Relaxed point defects in La2GaN3 (C2/c)

Each is one defect in a periodic cell, named by the atoms that it adds and removes. Nearby atoms may have rearranged, and its site needn't be the most stable one. Unless it was free, the lattice is the bulk crystal's, which may come from another functional.

La in place of one N atom (Ga12La25N35, charge -3, atomic moments summing to 0.5 μB), loosely relaxed in r2SCAN:
72
Lattice="-8.5699 -5.4662 -0.004 -8.5699 5.4662 -0.004 0.7349 0 -11.9702" pbc="T T T"
N -6.644 -4.403 -11.67
N -9.521 1.091 -11.706
N -3.759 1.123 -11.609
La -12.113 1.143 -11.112
La -6.416 1.205 -11.079
La -9.219 -4.277 -11.04
N -6.017 3.54 -10.487
La -6.318 -2.26 -10.367
N -9.077 -1.879 -10.394
N -3.286 -1.923 -10.449
La -12.163 -2.272 -10.169
La -9.302 3.253 -10.24
Ga -14.972 -0.016 -10.042
Ga -3.627 -0.027 -10.003
Ga -9.291 0.058 -10.026
N -8.065 1.41 -9.182
N -8.086 5.276 -9.154
N -5.292 0.085 -8.978
N -13.691 1 -9.004
N -2.324 0.995 -8.952
N -10.83 0.24 -8.911
Ga -7.044 0.305 -8.008
Ga -12.464 -0.072 -7.923
Ga -0.981 0.001 -7.926
La -11.842 2.913 -7.895
La -9.535 -2.277 -7.792
La -6.817 3.33 -7.787
La -5.955 -2.062 -7.633
N -12.731 -1.958 -7.584
N -9.663 3.557 -7.445
La -4.032 1.116 -6.943
La -9.541 1.064 -6.768
La -6.793 -4.425 -6.655
N -6.626 1.389 -6.379
N -9.406 -4.375 -6.325
N -12.231 0.974 -6.261
N -4.089 -1.128 -5.711
N -9.838 -1.165 -5.583
N -7.025 4.338 -5.532
La -12.455 -1.188 -5.096
La -9.608 4.304 -5.055
La -6.893 -1.114 -5.046
N -9.35 1.916 -4.383
N -3.596 1.906 -4.431
La -12.639 2.276 -4.263
N -6.483 -3.623 -4.227
La -9.698 -3.234 -4.21
La -6.813 2.239 -4.205
Ga -3.944 -0.007 -4.085
Ga -9.661 -0.009 -3.996
Ga -15.361 -0.063 -3.924
N -8.404 -1.096 -2.96
N -2.712 -1.082 -2.995
N -11.262 0.018 -2.975
N -5.524 0.089 -2.98
N -14.088 -1.147 -2.935
N -8.42 5.436 -2.937
Ga -7.152 0.042 -1.961
La -7.136 -3.221 -1.86
Ga -12.857 0.015 -1.945
Ga -1.466 0.017 -1.935
La -10.002 2.268 -1.852
La -4.236 2.247 -1.821
N -10.347 -3.531 -1.572
N -13.199 1.934 -1.57
N -7.525 1.936 -1.561
La -4.331 -1.162 -0.918
La -10.041 -1.146 -0.872
La -7.165 4.298 -0.89
N -6.921 -1.064 -0.391
N -9.866 4.373 -0.357
N -12.645 -1.1 -0.335

Ga in place of one N atom (Ga13La24N35, charge +2), loosely relaxed in r2SCAN:
72
Lattice="-8.5699 -5.4662 -0.004 -8.5699 5.4662 -0.004 0.7349 0 -11.9702" pbc="T T T"
N -6.68 -4.312 -11.655
N -9.241 1.113 -11.578
N -3.851 1.135 -11.629
La -6.396 1.245 -11.296
La -9.3 -4.333 -11.08
La -12.093 1.191 -11.073
N -6.063 3.634 -10.495
N -9.167 -2.029 -10.447
N -3.246 -1.89 -10.439
La -12.145 -2.239 -10.245
La -9.276 3.227 -10.237
La -6.541 -2.173 -10.125
Ga -14.966 0.068 -10.084
Ga -9.182 -0.101 -9.993
Ga -3.657 -0.004 -10.041
N -5.359 -0.072 -8.995
N -10.746 0.361 -8.958
N -2.342 0.997 -9.011
N -13.657 1.095 -9.036
N -7.959 -5.42 -8.937
Ga -7.238 0.84 -8.645
Ga -12.362 0.018 -7.972
La -3.58 -2.392 -7.923
Ga -1.023 -0.018 -7.944
La -6.604 3.508 -7.834
La -9.474 -2.258 -7.741
N -12.67 -1.869 -7.629
N -9.817 3.506 -7.567
N -7.094 -2.117 -7.381
Ga -5.891 -0.643 -7.209
La -6.591 -4.325 -6.888
La -3.707 1.322 -6.941
La -9.522 1.14 -6.802
N -6.863 0.988 -6.615
N -9.65 -4.368 -6.319
N -12.344 1.115 -6.322
N -4.383 -0.995 -5.912
N -9.823 -1.13 -5.597
N -6.978 4.351 -5.581
La -12.508 -1.08 -5.066
La -9.524 4.315 -5.1
La -7.085 -1.328 -4.833
N -3.74 1.955 -4.465
N -6.469 -3.548 -4.36
N -9.244 1.904 -4.42
Ga -4.075 0.029 -4.178
La -6.8 2.208 -4.234
La -12.599 2.327 -4.188
La -9.842 -3.274 -4.123
Ga -15.391 0.015 -4.001
Ga -9.728 0.015 -4.009
N -2.761 -1.051 -3.176
N -5.664 -0.072 -3.112
N -11.357 0.207 -3.074
N -8.465 -5.379 -3.017
N -14.142 -1.075 -2.959
N -8.557 -1.108 -2.885
Ga -7.206 -0.012 -1.97
Ga -1.524 -0.011 -2.003
Ga -12.893 0.059 -1.951
La -9.947 2.234 -1.858
La -4.328 2.277 -1.828
La -7.127 -3.199 -1.742
N -7.45 1.947 -1.668
N -10.475 -3.567 -1.596
N -13.201 1.982 -1.541
La -10.101 -1.187 -0.853
La -4.327 -1.152 -0.933
La -7.208 4.367 -0.941
N -12.616 -1.058 -0.369
N -9.891 4.315 -0.431
N -6.971 -1.082 -0.339

Ga in place of one N atom (Ga13La24N35, charge +4), loosely relaxed in r2SCAN:
72
Lattice="-8.5699 -5.4662 -0.004 -8.5699 5.4662 -0.004 0.7349 0 -11.9702" pbc="T T T"
N -6.636 -4.371 -11.652
N -3.875 1.14 -11.628
N -9.316 1.151 -11.58
La -6.392 1.197 -11.257
La -9.272 -4.296 -11.09
La -12.139 1.171 -11.109
N -3.239 -1.897 -10.457
N -9.033 -1.954 -10.421
N -6.186 3.519 -10.402
La -9.285 3.266 -10.311
La -12.217 -2.254 -10.232
La -6.449 -2.281 -10.193
Ga -9.292 -0.044 -10.057
Ga -14.976 -0.002 -10.041
Ga -3.64 0.001 -10.043
N -2.306 1.011 -9.041
N -13.66 1.093 -9.032
N -7.931 -5.271 -8.904
N -5.303 -0.029 -8.948
N -10.762 0.263 -8.905
Ga -7.294 0.221 -8.452
La -3.508 -2.434 -7.977
Ga -12.416 0.003 -7.954
Ga -0.99 -0.025 -7.961
La -9.533 -2.242 -7.825
La -6.647 3.302 -7.75
N -12.728 -1.884 -7.62
N -7.136 -1.8 -7.586
N -9.743 3.487 -7.601
Ga -5.628 -0.626 -7.085
La -6.669 -4.248 -6.912
La -3.589 1.367 -6.921
La -9.611 1.134 -6.744
N -6.8 0.989 -6.616
N -9.605 -4.355 -6.336
N -12.324 1.123 -6.32
N -4.199 -1.019 -5.873
N -6.882 4.438 -5.689
N -9.816 -1.119 -5.6
La -12.55 -1.074 -5.063
La -9.568 4.331 -5.093
La -7.154 -1.243 -4.856
N -3.701 1.971 -4.459
N -6.529 -3.489 -4.392
N -9.257 1.911 -4.399
Ga -4.057 0.054 -4.153
La -12.641 2.337 -4.195
La -9.819 -3.253 -4.127
La -6.815 2.248 -4.133
Ga -9.757 0.015 -3.987
Ga -15.394 0.052 -4.048
N -5.715 0.027 -3.193
N -2.779 -1.042 -3.143
N -14.169 -1.063 -2.987
N 0.101 -0.002 -3.049
N -11.359 0.195 -3.028
N -8.556 -1.101 -2.887
Ga -7.202 -0.006 -1.971
Ga -1.525 0.012 -2.008
Ga -12.926 0.053 -1.956
La -9.971 2.262 -1.884
La -7.131 -3.212 -1.766
La -4.301 2.281 -1.814
N -10.434 -3.542 -1.591
N -7.473 1.938 -1.624
N -13.228 1.981 -1.554
La -7.223 4.353 -0.952
La -10.103 -1.168 -0.893
La -4.341 -1.147 -0.931
N -12.683 -1.071 -0.355
N -6.938 -1.094 -0.36
N -9.907 4.364 -0.418

Ga in place of one N atom (Ga13La24N35, charge +6), loosely relaxed in r2SCAN:
72
Lattice="-8.5699 -5.4662 -0.004 -8.5699 5.4662 -0.004 0.7349 0 -11.9702" pbc="T T T"
N -6.693 -4.472 -11.708
N -3.95 1.166 -11.639
N -9.377 1.241 -11.514
La -6.483 1.141 -11.279
La -12.03 1.157 -11.162
La -9.199 -4.241 -11.089
La -5.988 -2.522 -10.557
N -3.398 -1.878 -10.426
N -6.243 3.458 -10.412
La -9.375 3.393 -10.261
La -12.374 -2.282 -10.206
N -8.406 -1.576 -10.193
Ga -9.494 -0.014 -10.156
Ga -3.695 0.028 -10.075
Ga -15.003 -0.082 -10.049
N -13.619 0.965 -9.097
N -2.35 1.015 -9.076
N -8 -5.309 -8.982
N -5.53 0.084 -9.004
Ga -7.284 -0.744 -8.894
N -10.64 0.086 -8.751
Ga -1.019 -0.003 -7.962
Ga -12.399 0.014 -7.922
La -3.663 -2.321 -7.84
La -9.636 -2.185 -7.695
La -6.609 3.24 -7.707
N -12.693 -1.882 -7.561
N -9.862 3.526 -7.594
N -7.126 -1.765 -7.343
Ga -5.848 -0.174 -7.062
La -6.704 -4.281 -6.945
La -3.508 1.382 -6.848
La -9.502 1.19 -6.723
N -6.908 1.231 -6.38
N -9.578 -4.332 -6.339
N -12.363 1.177 -6.331
N -4.38 -0.842 -5.908
N -6.892 4.456 -5.681
N -9.87 -1.095 -5.592
La -9.531 4.361 -5.077
La -12.535 -1.058 -5.047
La -7.043 -1.266 -4.841
N -6.472 -3.52 -4.381
N -9.342 1.951 -4.386
N -3.633 2.022 -4.432
Ga -4.05 0.113 -4.157
La -12.594 2.348 -4.214
La -9.789 -3.213 -4.12
La -6.83 2.272 -4.127
Ga -15.364 0.033 -4.047
Ga -9.728 0.036 -3.998
N -2.758 -0.996 -3.16
N -5.658 0.091 -3.141
N 0.136 -0.003 -3.006
N -14.135 -1.054 -2.942
N -8.517 -1.113 -2.929
N -11.273 0.169 -2.927
Ga -7.177 0 -2.004
Ga -1.515 0.068 -2.001
La -7.111 -3.267 -1.898
Ga -12.889 0.051 -1.934
La -10.007 2.315 -1.908
La -4.271 2.314 -1.81
N -10.37 -3.469 -1.571
N -7.575 1.903 -1.604
N -13.209 1.974 -1.518
La -10.006 -1.135 -1.002
La -4.329 -1.088 -0.999
La -7.246 4.321 -0.966
N -6.864 -1.138 -0.468
N -10.006 4.489 -0.36
N -12.573 -1.063 -0.292

Ga in place of one N atom (Ga13La24N35, charge -2), loosely relaxed in r2SCAN:
72
Lattice="-8.5699 -5.4662 -0.004 -8.5699 5.4662 -0.004 0.7349 0 -11.9702" pbc="T T T"
N -14.665 1.052 -11.787
N -9.369 1.089 -11.67
N -3.711 1.101 -11.65
La -9.572 -4.238 -11.169
La -6.434 1.13 -11.079
La -12.074 1.198 -11.144
N -8.946 -1.937 -10.489
N -3.157 -1.881 -10.438
N -5.957 3.47 -10.448
La -6.535 -2.359 -10.16
La -9.345 3.224 -10.162
La -12.148 -2.223 -10.123
Ga -14.707 -0.023 -10.116
Ga -9.249 -0.032 -10.043
Ga -3.656 -0.007 -10.029
N -5.272 -0.223 -9.057
Ga -8.02 -5.162 -8.978
N -8.019 1.079 -8.983
N -13.477 1.169 -9.048
N -10.766 -0.221 -8.908
N -2.563 1.168 -8.917
Ga -12.382 -0.007 -7.937
Ga -6.79 -0.033 -7.923
La -9.504 -2.361 -7.804
La -3.891 -2.223 -7.842
Ga -1.335 -0.025 -7.85
La -6.695 3.222 -7.802
N -12.881 -1.88 -7.525
N -7.091 -1.938 -7.471
N -10.084 3.471 -7.511
La -9.603 1.134 -6.887
La -6.458 -4.242 -6.795
La -3.962 1.199 -6.822
N -12.323 1.102 -6.316
N -6.664 1.086 -6.296
N -1.378 1.052 -6.178
N -9.838 -1.114 -5.65
N -4.2 -1.077 -5.639
N -6.926 4.361 -5.583
La -6.764 -1.158 -5.069
La -12.508 -1.118 -5.067
La -9.58 4.33 -5.103
N -6.357 -3.53 -4.373
N -9.324 1.937 -4.418
N -3.758 2.004 -4.368
La -9.788 -3.187 -4.159
La -12.448 2.32 -4.181
La -6.833 2.257 -4.193
Ga -9.629 0.008 -4.056
Ga -15.346 0.026 -4.01
Ga -3.953 0.043 -4.044
N -2.648 -1.04 -3.07
N -8.383 -5.315 -2.995
N -8.385 -1.076 -2.997
N -11.243 0.019 -3.035
N -5.523 0.007 -2.956
N -14.118 -1.041 -2.925
Ga -1.423 0.027 -1.983
Ga -12.815 0.042 -1.95
Ga -7.139 0.008 -1.939
La -6.979 -3.188 -1.839
La -9.937 2.257 -1.807
La -4.327 2.318 -1.815
N -10.418 -3.53 -1.622
N -7.449 1.937 -1.58
N -13.017 2.002 -1.626
La -10.005 -1.158 -0.926
La -4.259 -1.119 -0.93
La -7.187 4.33 -0.894
N -12.57 -1.078 -0.354
N -9.846 4.362 -0.409
N -6.94 -1.114 -0.343

Ga in place of one N atom (Ga13La24N35, charge -4), loosely relaxed in r2SCAN:
72
Lattice="-8.5699 -5.4662 -0.004 -8.5699 5.4662 -0.004 0.7349 0 -11.9702" pbc="T T T"
N -14.739 1.068 -11.776
N -9.38 1.099 -11.672
N -3.674 1.065 -11.651
La -9.56 -4.157 -11.127
La -6.387 1.125 -11.053
La -12.108 1.189 -11.12
N -3.206 -1.966 -10.495
N -8.826 -1.882 -10.534
N -6.125 3.483 -10.472
La -6.466 -2.324 -10.156
La -9.341 3.226 -10.163
La -12.25 -2.108 -10.148
Ga -14.88 -0.007 -10.114
Ga -9.236 -0.027 -10.052
Ga -3.503 0.052 -9.894
N -5.206 -0.114 -9.061
N -2.503 1.722 -9.093
N -7.975 1.032 -9
N -13.551 1.114 -9.049
N -10.791 -0.201 -8.947
Ga -8.143 -5.175 -8.828
Ga -1.638 -0.145 -7.98
Ga -12.393 0.004 -7.93
Ga -6.735 -0.05 -7.921
La -9.515 -2.418 -7.848
La -3.832 -2.211 -7.805
La -6.758 3.213 -7.775
N -6.981 -1.951 -7.48
N -12.975 -1.811 -7.473
N -9.919 3.23 -7.376
La -9.552 1.034 -6.903
La -3.94 1.23 -6.888
La -6.418 -4.24 -6.804
N -1.453 1.018 -6.257
N -12.313 1.089 -6.296
N -6.668 1.06 -6.288
N -9.88 -1.202 -5.579
N -4.183 -1.102 -5.638
N -6.974 4.341 -5.549
La -9.552 4.286 -5.216
La -6.725 -1.178 -5.062
La -12.512 -1.126 -5.071
N -6.343 -3.545 -4.379
N -9.286 1.899 -4.391
N -3.751 1.997 -4.369
La -9.801 -3.251 -4.208
La -6.822 2.24 -4.186
La -12.418 2.315 -4.173
Ga -3.93 0.036 -4.061
Ga -15.354 0.016 -4
Ga -9.625 -0.023 -4.039
N -2.622 -1.034 -3.083
N -8.371 -1.09 -2.973
N -5.52 -0.006 -2.987
N -11.23 0.078 -3.015
N -8.346 -5.28 -2.922
N -14.109 -1.05 -2.935
Ga -12.817 0.044 -1.958
Ga -1.426 0.033 -1.971
Ga -7.112 0.005 -1.934
La -6.986 -3.178 -1.847
La -9.937 2.258 -1.812
La -4.31 2.295 -1.797
N -10.42 -3.515 -1.628
N -7.436 1.932 -1.585
N -13.044 1.993 -1.624
La -9.998 -1.15 -0.934
La -4.243 -1.121 -0.863
La -7.208 4.334 -0.903
N -12.565 -1.087 -0.398
N -9.867 4.36 -0.399
N -6.886 -1.106 -0.347

Ga in place of one N atom (Ga13La24N35, charge +3, atomic moments summing to 0.6 μB), loosely relaxed in r2SCAN:
72
Lattice="-8.5699 -5.4662 -0.004 -8.5699 5.4662 -0.004 0.7349 0 -11.9702" pbc="T T T"
N -6.665 -4.333 -11.647
N -9.271 1.128 -11.588
N -3.858 1.142 -11.632
La -6.39 1.237 -11.309
La -9.287 -4.316 -11.082
La -12.115 1.187 -11.086
N -6.106 3.583 -10.468
N -9.089 -1.989 -10.416
N -3.257 -1.89 -10.441
La -9.294 3.235 -10.264
La -12.179 -2.243 -10.235
La -6.508 -2.211 -10.138
Ga -14.97 0.034 -10.068
Ga -9.242 -0.069 -10.031
Ga -3.652 0 -10.048
N -5.356 -0.037 -8.991
N -2.331 0.996 -9.025
N -13.654 1.082 -9.037
N -7.946 -5.404 -8.918
N -10.746 0.353 -8.938
Ga -7.238 0.697 -8.608
Ga -12.374 0.01 -7.963
La -3.551 -2.412 -7.935
Ga -1.014 -0.023 -7.948
La -9.479 -2.254 -7.76
La -6.625 3.451 -7.791
N -12.698 -1.872 -7.622
N -9.795 3.497 -7.567
N -7.096 -2.067 -7.436
Ga -5.823 -0.652 -7.183
La -6.596 -4.303 -6.899
La -3.672 1.334 -6.936
La -9.55 1.139 -6.77
N -6.853 1.005 -6.654
N -9.639 -4.363 -6.326
N -12.332 1.116 -6.32
N -4.347 -0.998 -5.907
N -9.81 -1.126 -5.596
N -6.948 4.376 -5.611
La -12.514 -1.081 -5.06
La -9.536 4.323 -5.095
La -7.106 -1.303 -4.844
N -3.728 1.96 -4.466
N -6.49 -3.53 -4.367
N -9.246 1.905 -4.403
Ga -4.071 0.037 -4.175
La -6.801 2.223 -4.18
La -12.614 2.328 -4.189
La -9.837 -3.27 -4.127
Ga -15.39 0.028 -4.014
Ga -9.731 0.011 -3.996
N -2.77 -1.046 -3.166
N -5.685 -0.031 -3.146
N -11.352 0.192 -3.052
N -14.151 -1.075 -2.966
N 0.104 0.05 -3.018
N -8.554 -1.118 -2.887
Ga -7.207 -0.017 -1.978
Ga -1.529 -0.001 -2.002
Ga -12.903 0.054 -1.95
La -9.962 2.248 -1.868
La -4.307 2.28 -1.824
La -7.13 -3.207 -1.75
N -7.463 1.944 -1.662
N -10.453 -3.555 -1.586
N -13.209 1.979 -1.548
La -7.216 4.369 -0.95
La -10.094 -1.175 -0.874
La -4.337 -1.149 -0.935
N -12.634 -1.064 -0.357
N -9.906 4.339 -0.417
N -6.957 -1.084 -0.349

Ga in place of one N atom (Ga13La24N35, charge +5, atomic moments summing to 0.6 μB), loosely relaxed in r2SCAN:
72
Lattice="-8.5699 -5.4662 -0.004 -8.5699 5.4662 -0.004 0.7349 0 -11.9702" pbc="T T T"
N -6.649 -4.432 -11.687
N -3.921 1.164 -11.635
N -9.441 1.251 -11.575
La -6.447 1.157 -11.275
La -12.109 1.163 -11.153
La -9.206 -4.25 -11.096
La -6.113 -2.436 -10.373
N -3.361 -1.887 -10.42
N -6.216 3.478 -10.409
La -9.363 3.36 -10.277
La -12.343 -2.268 -10.202
N -8.468 -1.58 -10.223
Ga -3.684 0.026 -10.051
Ga -9.485 0.052 -10.133
Ga -14.999 -0.062 -10.044
N -13.661 1.004 -9.054
N -2.328 1.04 -9.074
N -8.002 -5.282 -8.993
N -5.45 0.081 -9.006
Ga -7.424 -0.392 -8.817
N -10.737 0.095 -8.793
Ga -1.012 -0.009 -7.969
La -3.618 -2.369 -7.86
Ga -12.439 0 -7.917
La -9.584 -2.205 -7.758
La -6.631 3.18 -7.717
N -12.744 -1.895 -7.569
N -9.831 3.511 -7.601
N -7.095 -1.772 -7.477
Ga -5.763 -0.297 -7.091
La -6.708 -4.283 -6.929
La -3.509 1.387 -6.856
La -9.503 1.161 -6.746
N -6.833 1.14 -6.375
N -9.567 -4.34 -6.344
N -12.371 1.151 -6.315
N -4.304 -0.906 -5.901
N -6.903 4.434 -5.682
N -9.831 -1.099 -5.609
La -9.54 4.34 -5.089
La -12.54 -1.071 -5.047
La -7.07 -1.249 -4.863
N -6.495 -3.511 -4.388
N -9.316 1.943 -4.397
N -3.627 1.999 -4.429
Ga -4.04 0.089 -4.153
La -12.616 2.339 -4.203
La -9.773 -3.215 -4.123
La -6.823 2.261 -4.128
Ga -15.374 0.037 -4.046
Ga -9.728 0.034 -4.004
N -5.665 0.061 -3.16
N -2.756 -1.012 -3.142
N -14.14 -1.056 -2.956
N 0.125 -0.009 -3.016
N -11.286 0.17 -2.956
N -8.522 -1.106 -2.921
Ga -7.173 -0.008 -1.998
Ga -1.517 0.064 -2.001
Ga -12.891 0.049 -1.941
La -10.015 2.317 -1.903
La -7.104 -3.242 -1.837
La -4.267 2.308 -1.802
N -10.373 -3.472 -1.569
N -7.556 1.905 -1.605
N -13.2 1.977 -1.547
La -10.017 -1.126 -0.957
La -4.336 -1.095 -0.962
La -7.241 4.327 -0.967
N -6.856 -1.132 -0.44
N -9.967 4.487 -0.36
N -12.606 -1.072 -0.314

Ga in place of one N atom (Ga13La24N35, charge -1, atomic moments summing to 0.6 μB), loosely relaxed in r2SCAN:
72
Lattice="-8.5699 -5.4662 -0.004 -8.5699 5.4662 -0.004 0.7349 0 -11.9702" pbc="T T T"
N -14.718 1.044 -11.781
N -3.688 1.1 -11.652
N -9.407 1.115 -11.646
La -9.555 -4.244 -11.202
La -6.425 1.127 -11.077
La -12.087 1.197 -11.147
N -8.957 -1.929 -10.499
N -3.148 -1.897 -10.434
N -5.975 3.467 -10.443
La -6.533 -2.347 -10.168
La -9.332 3.215 -10.168
La -12.149 -2.232 -10.121
Ga -14.705 -0.039 -10.131
Ga -9.261 -0.028 -10.037
Ga -3.638 -0.016 -10.033
N -5.259 -0.219 -9.064
Ga -8.018 -5.037 -8.981
N -13.51 1.143 -9.041
N -8.019 1.081 -8.983
N -10.778 -0.222 -8.9
N -2.528 1.144 -8.926
Ga -12.4 -0.017 -7.932
Ga -6.778 -0.028 -7.929
La -9.506 -2.347 -7.797
La -3.891 -2.232 -7.845
Ga -1.335 -0.04 -7.837
La -6.705 3.214 -7.796
N -12.889 -1.897 -7.528
N -7.081 -1.929 -7.463
N -10.064 3.467 -7.518
La -9.612 1.128 -6.887
La -6.481 -4.245 -6.763
La -3.949 1.195 -6.819
N -12.351 1.101 -6.315
N -6.627 1.114 -6.32
N -1.32 1.044 -6.186
N -9.843 -1.112 -5.645
N -4.177 -1.079 -5.635
N -6.96 4.387 -5.618
La -12.492 -1.129 -5.067
La -6.758 -1.141 -5.073
La -9.595 4.322 -5.086
N -6.367 -3.53 -4.403
N -9.311 1.932 -4.415
N -3.729 1.994 -4.365
La -9.777 -3.192 -4.161
La -12.46 2.313 -4.176
La -6.831 2.261 -4.192
Ga -15.353 0.022 -4.019
Ga -9.627 0.006 -4.05
Ga -3.945 0.038 -4.036
N -8.384 -5.319 -2.995
N -14.116 -1.051 -2.955
N -8.385 -1.09 -2.997
N -2.651 -1.052 -3.039
N -11.239 0.039 -3.024
N -5.529 0.028 -2.968
Ga -12.824 0.038 -1.957
Ga -1.417 0.023 -1.973
Ga -7.143 0.006 -1.945
La -6.993 -3.193 -1.836
La -9.941 2.26 -1.806
La -4.313 2.311 -1.817
N -10.405 -3.53 -1.592
N -7.461 1.933 -1.584
N -13.043 1.993 -1.63
La -10.012 -1.142 -0.922
La -4.278 -1.131 -0.927
La -7.175 4.322 -0.91
N -12.591 -1.079 -0.358
N -9.811 4.388 -0.374
N -6.932 -1.11 -0.348

Ga in place of one N atom (Ga13La24N35, charge -3, atomic moments summing to 0.6 μB), loosely relaxed in r2SCAN:
72
Lattice="-8.5699 -5.4662 -0.004 -8.5699 5.4662 -0.004 0.7349 0 -11.9702" pbc="T T T"
N -6.21 -4.402 -11.751
N -9.417 1.12 -11.659
N -3.667 1.066 -11.656
La -9.58 -4.16 -11.161
La -6.362 1.118 -11.052
La -12.116 1.198 -11.126
N -3.178 -1.96 -10.48
N -8.849 -1.877 -10.547
N -6.143 3.486 -10.461
La -6.487 -2.326 -10.158
La -9.325 3.213 -10.182
La -12.26 -2.103 -10.146
Ga -14.844 -0.015 -10.099
Ga -9.245 -0.024 -10.052
Ga -3.48 0.055 -9.892
N -5.179 -0.127 -9.05
N -2.493 1.704 -9.112
N -7.969 1.025 -9.004
N -13.561 1.105 -9.039
Ga -8.164 -5.062 -8.885
N -10.796 -0.195 -8.936
La -9.524 -2.398 -7.851
Ga -1.579 -0.218 -7.926
Ga -12.403 -0.002 -7.921
Ga -6.719 -0.049 -7.924
La -3.834 -2.221 -7.808
La -6.777 3.196 -7.77
N -6.973 -1.95 -7.475
N -12.982 -1.825 -7.474
N -9.863 3.255 -7.377
La -9.558 1.035 -6.902
La -3.901 1.219 -6.895
La -6.456 -4.258 -6.79
N -1.387 0.993 -6.27
N -12.351 1.097 -6.296
N -6.642 1.083 -6.307
N -9.892 -1.196 -5.583
N -4.162 -1.104 -5.637
N -7.001 4.367 -5.583
La -9.565 4.268 -5.157
La -6.725 -1.164 -5.067
La -12.503 -1.138 -5.074
N -6.36 -3.545 -4.406
N -9.27 1.891 -4.39
N -3.715 1.99 -4.372
La -9.784 -3.248 -4.213
La -6.81 2.241 -4.179
La -12.442 2.307 -4.172
Ga -3.923 0.034 -4.058
Ga -15.361 0.013 -4.01
Ga -9.627 -0.027 -4.036
N -14.111 -1.059 -2.959
N -8.373 -1.101 -2.976
N -2.635 -1.046 -3.048
N -5.525 0.023 -3
N -11.232 0.102 -3.009
N -8.355 -5.302 -2.931
Ga -12.829 0.042 -1.965
Ga -1.425 0.032 -1.961
Ga -7.116 0.003 -1.938
La -7.005 -3.182 -1.84
La -9.94 2.259 -1.821
La -4.307 2.294 -1.805
N -10.413 -3.51 -1.612
N -7.446 1.929 -1.58
N -13.078 1.988 -1.624
La -10.007 -1.13 -0.939
La -4.257 -1.126 -0.859
La -7.202 4.329 -0.903
N -12.587 -1.082 -0.4
N -9.842 4.382 -0.373
N -6.878 -1.107 -0.348

Ga in place of one La atom (Ga13La23N36, charge -2), loosely relaxed in r2SCAN:
72
Lattice="-8.5699 -5.4662 -0.004 -8.5699 5.4662 -0.004 0.7349 0 -11.9702" pbc="T T T"
N -9.411 1.084 -11.641
N -3.777 1.11 -11.614
N -6.605 -4.309 -11.501
La -9.224 -4.315 -11.09
La -6.377 1.224 -11.123
La -12.073 1.143 -11.037
N -8.899 -1.946 -10.422
N -3.22 -1.944 -10.405
N -6.01 3.539 -10.436
La -12.116 -2.263 -10.169
La -9.296 3.21 -10.154
La -6.45 -2.237 -10.141
Ga -14.941 -0.029 -9.984
Ga -9.23 -0.025 -10.029
Ga -3.544 -0.012 -10.019
N -10.835 -0.06 -8.965
N -7.978 1.091 -8.997
N -2.262 1.08 -9
N -8.015 5.273 -9.009
N -5.102 -0.069 -8.905
N -13.692 1.056 -8.934
Ga -12.438 -0.032 -7.888
Ga -6.742 0.001 -7.921
Ga -1.027 -0.027 -7.937
La -3.886 -2.269 -7.779
La -6.659 3.195 -7.761
La -9.559 -2.268 -7.712
N -9.994 3.515 -7.582
N -12.743 -1.962 -7.538
N -7.096 -1.918 -7.544
La -6.786 -4.342 -6.872
La -3.863 1.15 -6.852
La -9.63 1.174 -6.893
N -9.383 -4.376 -6.345
N -12.257 1.094 -6.292
N -6.574 1.118 -6.31
N -6.87 4.356 -5.666
N -9.786 -1.077 -5.64
N -4.086 -1.095 -5.629
La -6.774 -1.116 -5.067
La -9.762 4.319 -5.093
La -12.414 -1.21 -5.04
N -6.522 -3.529 -4.609
N -9.322 1.993 -4.474
N -3.531 1.931 -4.4
La -6.891 2.329 -4.158
Ga -9.685 0.097 -4.074
La -12.659 2.229 -4.147
Ga -3.939 0.035 -4.012
Ga -15.383 0.065 -4.022
La -9.3 -3.218 -3.931
N -8.519 5.192 -3.137
N -14.104 -1.015 -2.98
N -8.45 -0.924 -3.035
N -11.289 0.201 -3.025
N -5.569 0.162 -3.025
N -2.788 -1.143 -2.93
Ga -7.143 -0.005 -1.963
Ga -1.487 -0.025 -1.963
Ga -12.836 0.033 -1.909
La -9.923 2.273 -1.811
La -4.261 2.258 -1.815
N -10.422 -3.581 -1.583
N -7.469 1.965 -1.541
N -13.228 1.919 -1.442
Ga -6.935 -3.228 -1.327
La -7.195 4.485 -0.961
La -9.923 -1.204 -0.907
La -4.396 -1.204 -0.894
N -12.576 -1.109 -0.335
N -6.911 -1.122 -0.333
N -9.754 4.394 -0.33
